Relaxed structures: P4/nmm CaHCl(001) on I-42m Cu2ZnGeSe4(001)

2 cells of CaHCl(001) on 1 of Cu2ZnGeSe4(001), with [1-10] along [100]; the film is strained by +3.3% and +3.3% in the plane and −4.0% along its normal. The learned potential PET-MAD placed the film on the substrate, for up to three pairs of terminations. DFT then relaxed up to 6 Å on each side of the interface, with the rest of the substrate held and the rest of the film rigid, and the same atoms of each slab alone.

The interface (12 Ca, 12 Cl, 8 Cu, 4 Ge, 12 H, 16 Se and 4 Zn atoms), relaxed in r2SCAN+rVV10:
68
Lattice="5.5615 0 0 0 5.5615 0 0 0 53.76" pbc="T T F"
Cu 2.776 0.016 6.927
Se 4.402 1.509 7.116
Se 1.171 4.062 7.116
Zn 2.779 2.779 8.528
Ge 5.56 5.56 8.588
Se 1.375 1.36 10.026
Se 4.185 4.201 10.026
Cu 2.781 0 11.367
Cu 0 2.781 11.367
Se 4.144 1.417 12.712
Se 1.417 4.144 12.712
Zn 0 0 14.152
Ge 2.781 2.781 14.152
Se 1.417 1.417 15.591
Se 4.144 4.144 15.591
Cu 2.781 0 16.936
Cu 0 2.781 16.936
Se 4.198 1.363 18.28
Se 1.363 4.198 18.28
Ge 0 0 19.72
Zn 2.781 2.781 19.72
Se 1.363 1.363 21.159
Se 4.198 4.198 21.159
Cu 2.78 0 22.511
Cu 0 2.781 22.484
Se 4.154 1.429 23.83
Se 1.408 4.13 23.831
Ge 2.782 2.779 25.28
Zn 0 5.56 25.284
Se 1.579 1.265 26.708
Se 3.978 4.298 26.709
Cu 0.011 2.797 27.28
Cl 4.238 1.393 29.16
Cl 1.321 4.158 29.157
Ca 1.388 1.386 30.196
Ca 4.171 4.165 30.196
H 2.779 5.555 31.443
H 2.779 2.776 31.453
H 5.561 2.776 31.48
H 0 5.555 31.475
Ca 4.174 1.385 32.733
Ca 1.386 4.165 32.735
Cl 1.389 1.384 33.752
Cl 4.17 4.165 33.752
Cl 4.166 1.386 35.703
Cl 1.385 4.167 35.703
Ca 1.384 1.385 36.715
Ca 4.165 4.166 36.715
H 2.776 2.773 37.996
H 5.556 2.777 37.996
H 2.776 5.558 37.996
H 5.557 5.554 37.996
Ca 4.167 1.385 39.277
Ca 1.386 4.166 39.277
Cl 1.389 1.384 40.29
Cl 4.17 4.165 40.29
Cl 4.166 1.386 42.241
Cl 1.385 4.167 42.241
Ca 1.377 1.388 43.256
Ca 4.158 4.169 43.256
H 5.55 0 44.518
H 2.77 2.78 44.518
H 5.551 2.78 44.518
H 2.77 5.561 44.518
Ca 4.163 1.393 45.785
Ca 1.382 4.174 45.785
Cl 1.385 1.398 46.887
Cl 4.166 4.178 46.887

The strained slab of P4/nmm CaHCl(001) alone (12 Ca, 12 Cl and 12 H atoms), relaxed in r2SCAN+rVV10:
36
Lattice="5.5615 0 0 0 5.5615 0 0 0 32" pbc="T T F"
Cl 4.174 1.395 7.106
Cl 1.395 4.182 7.108
Ca 1.392 1.383 8.214
Ca 4.172 4.168 8.21
H 0.003 2.774 9.478
H 2.777 2.774 9.475
H 2.783 5.557 9.477
H 5.56 5.555 9.476
Ca 4.173 1.384 10.74
Ca 1.39 4.163 10.743
Cl 1.394 1.378 11.759
Cl 4.174 4.159 11.759
Cl 4.17 1.381 13.71
Cl 1.39 4.161 13.71
Ca 1.388 1.379 14.722
Ca 4.169 4.16 14.722
H 2.78 2.767 16.003
H 5.56 2.771 16.004
H 0 5.548 16.003
H 2.78 5.552 16.004
Ca 4.171 1.379 17.284
Ca 1.391 4.16 17.284
Cl 1.394 1.378 18.297
Cl 4.174 4.159 18.297
Cl 4.17 1.381 20.248
Cl 1.39 4.161 20.248
Ca 1.382 1.383 21.263
Ca 4.162 4.163 21.263
H 2.774 2.774 22.525
H 5.555 2.774 22.526
H 2.774 5.555 22.526
H 5.554 5.555 22.525
Ca 4.167 1.387 23.792
Ca 1.386 4.168 23.792
Cl 1.389 1.392 24.895
Cl 4.17 4.172 24.895
